Relaxed point defects in Bi2P4O13 (C2/c)

Each is one defect in a periodic cell, named by the atoms that it adds and removes. Nearby atoms may have rearranged, and its site needn't be the most stable one. Unless it was free, the lattice is the bulk crystal's, which may come from another functional.

P in place of one O atom (Bi12O77P25, charge +2, atomic moments summing to 0.7 μB), loosely relaxed in r2SCAN:
114
Lattice="6.0176 -10.3592 0.0093 6.0176 10.3592 0.0093 -3.7715 0 12.7448" pbc="T T T"
Bi 2.11 -0.081 0.628
O 5.695 -9.088 0.73
Bi 8.122 3.453 0.747
Bi 8.079 -3.422 0.787
O 5.731 4.75 0.82
O 5.75 -2.159 0.852
O 2.674 -4.702 1.249
O 2.602 -2.278 1.213
O 8.612 1.164 1.245
O 2.663 2.163 1.21
O 4.258 -6.999 1.256
O 8.644 -1.266 1.267
O 4.235 -0.112 1.314
O 4.241 6.814 1.275
O 2.562 4.617 1.403
P 5.289 -8.001 1.661
P 5.354 -1.012 1.723
P 5.358 5.913 1.675
O 6.571 6.887 1.922
O 6.535 -7.066 2.027
P 2.148 -3.492 2.006
O 6.549 -0.01 1.961
P 8.14 -0.048 2.028
P 2.091 3.322 1.964
O 1.539 0.018 2.869
O 7.574 -3.53 2.977
O 7.718 3.438 2.954
O 4.917 -8.655 3.061
O 5.063 5.341 3.148
O 5.071 -1.605 3.184
O 2.529 -3.435 3.457
O 8.529 -0.045 3.476
O 2.458 3.19 3.509
P 2.002 -0.026 4.278
O 3.572 0.005 4.339
P 8.02 -3.484 4.404
P 8.111 3.442 4.398
O 3.607 6.985 4.391
O 3.704 -6.956 4.483
P 4.844 6.031 4.547
P 4.817 -8.109 4.592
P 4.801 -0.969 4.612
P 1.446 2.94 4.785
O 5.965 6.943 4.905
O 5.886 -0.024 5
O 1.626 1.327 5.027
O 7.656 -4.731 5.215
O 7.516 -2.281 5.174
O 1.456 -1.095 5.178
O 7.569 2.261 5.203
O 7.677 4.681 5.17
O 4.33 -9.272 5.428
O 4.418 -2.077 5.544
O 4.551 4.898 5.497
Bi 2.025 -3.446 5.625
Bi 8.046 -0.005 5.621
Bi 2.73 4.296 6.764
Bi 6.396 3.428 7.137
Bi 6.136 -3.305 7.161
Bi 0.145 -0.046 7.178
O 3.844 8.999 7.199
O 3.827 -4.728 7.309
O 3.849 2.175 7.272
O 0.533 2.318 7.496
O 0.763 -4.602 7.554
O 0.75 -2.184 7.643
O 6.716 -1.184 7.621
O 6.815 1.235 7.65
O 2.314 0.153 7.72
O 2.354 6.934 7.689
O 2.411 -6.836 7.796
O 0.693 4.75 7.788
P 3.454 1.014 8.14
P 3.47 7.869 8.098
P 3.447 -5.838 8.229
O 4.666 0.023 8.29
O 4.679 6.867 8.297
P 0.267 -3.427 8.381
P 6.262 0.04 8.408
P 0.192 3.448 8.436
O 4.648 -6.796 8.567
O 5.6 -3.259 9.286
O -0.436 0.07 9.272
O 5.699 3.548 9.263
O 3.174 8.47 9.531
O 3.076 -5.244 9.646
O 3.209 1.603 9.591
O 0.625 -3.476 9.831
O 0.726 3.257 9.832
O 6.618 -0.011 9.858
P 6.03 -3.399 10.726
P 0.018 0.045 10.708
O 1.605 0.051 10.691
P 6.042 3.484 10.728
O 1.609 6.952 10.723
O 1.618 -6.894 10.826
P 2.834 0.988 11.021
P 2.853 7.883 10.988
P 2.816 -5.902 11.087
O 5.615 -4.698 11.379
O 3.902 0.028 11.438
O 5.562 2.237 11.446
O 3.937 6.933 11.385
O 3.94 -6.814 11.463
O -0.411 -1.197 11.468
O -0.494 1.224 11.524
O 5.505 4.663 11.534
O 5.519 -2.264 11.6
O 2.45 2.115 11.918
O 2.513 9.033 11.874
O 2.43 -4.785 11.998
Bi 0.068 -3.509 11.997
Bi 6.059 -0.004 12.02
Bi 0.108 3.429 11.96

P in place of one O atom (Bi12O77P25, charge +4, atomic moments summing to 0.7 μB), loosely relaxed in r2SCAN:
114
Lattice="6.0176 -10.3592 0.0093 6.0176 10.3592 0.0093 -3.7715 0 12.7448" pbc="T T T"
Bi 2.128 -0.054 0.616
O 5.861 -8.974 0.696
Bi 8.111 -3.403 0.697
Bi 8.191 3.46 0.724
O 5.714 -2.127 0.879
O 5.69 4.733 0.873
O 2.621 -2.242 1.243
O 8.668 -1.209 1.238
O 2.776 2.28 1.234
O 2.726 -4.674 1.284
O 4.241 -0.029 1.302
O 8.636 1.211 1.277
O 4.261 6.862 1.265
O 4.383 -6.948 1.368
O 2.519 4.69 1.374
P 5.457 -7.933 1.664
P 5.333 -0.958 1.723
P 5.362 5.946 1.674
O 6.596 6.892 1.908
P 2.167 -3.467 2.02
O 6.551 0.008 1.973
P 8.139 -0.016 2.025
P 2.254 3.408 2.118
O 6.67 -7.152 2.319
O 7.604 -3.295 2.883
O 1.409 -0.026 2.901
O 7.681 3.448 2.938
O 4.974 -8.776 3.023
O 4.972 -1.518 3.189
O 5.062 5.442 3.189
O 2.532 -3.401 3.478
O 8.503 -0.009 3.49
O 2.774 3.351 3.548
P 8.016 -3.368 4.303
P 1.87 -0.106 4.297
P 4.536 -8.394 4.439
O 3.421 0.076 4.402
P 8.005 3.426 4.383
O 3.602 7.111 4.393
O 3.668 -7.134 4.453
P 4.86 6.191 4.545
P 4.67 -0.926 4.615
O 7.619 -4.68 4.998
O 5.743 0.034 5.024
O 5.99 7.046 4.957
O 1.336 1.27 5.06
O 7.455 -2.265 5.179
O 1.398 -1.162 5.235
O 7.465 2.258 5.184
O 7.746 4.687 5.163
O 4.222 -9.511 5.358
P 0.423 2.475 5.443
O 4.305 -2.055 5.524
Bi 2.131 -3.463 5.637
Bi 7.849 -0.018 5.63
O 4.583 5.077 5.567
Bi 2.724 3.973 5.672
O 0.111 2.344 6.995
Bi 6.246 -3.348 7.173
O 3.795 -4.662 7.272
Bi 0.016 -0.387 7.277
O 3.836 2.339 7.293
Bi 6.393 3.425 7.251
O 3.927 8.913 7.263
O 0.929 4.608 7.465
O 0.811 -4.669 7.631
O 6.631 -1.194 7.595
O 2.158 0.462 7.707
O 6.785 1.209 7.653
O 2.398 6.91 7.688
O 2.509 -6.861 7.781
O 0.849 -2.274 7.781
O 4.564 0.063 8.125
P 3.407 1.148 8.127
P 3.465 -5.78 8.206
P 0.27 3.503 8.243
P 3.516 7.783 8.171
P 6.143 0.029 8.379
O 4.733 6.806 8.391
O 4.789 -6.591 8.527
P 0.313 -3.533 8.494
O 5.761 -3.45 9.281
O -0.464 0.037 9.318
O 5.74 3.515 9.338
O 0.862 2.919 9.446
O 3.106 -5.229 9.634
O 3.344 1.629 9.629
O 3.195 8.422 9.571
O 6.432 -0.031 9.835
O 0.684 -3.576 9.93
O 1.637 0.122 10.647
P 0.061 0.057 10.736
O 1.682 -6.891 10.846
P 6.114 -3.453 10.751
P 6.112 3.483 10.796
O 1.683 6.921 10.842
P 2.873 1.033 11.03
P 2.884 -5.9 11.082
P 2.92 7.871 11.056
O 4.013 -6.824 11.407
O 4.023 6.947 11.449
O 5.669 -4.713 11.458
O 5.54 -2.27 11.521
O -0.33 -1.179 11.524
O 3.898 0.049 11.507
O -0.481 1.237 11.534
O 5.636 2.251 11.545
O 5.583 4.664 11.601
O 2.483 2.168 11.92
O 2.587 9.055 11.901
O 2.521 -4.79 12.01
Bi 6.04 -0.031 12.026
Bi 0.139 -3.488 12.099
Bi 0.097 3.397 12.093
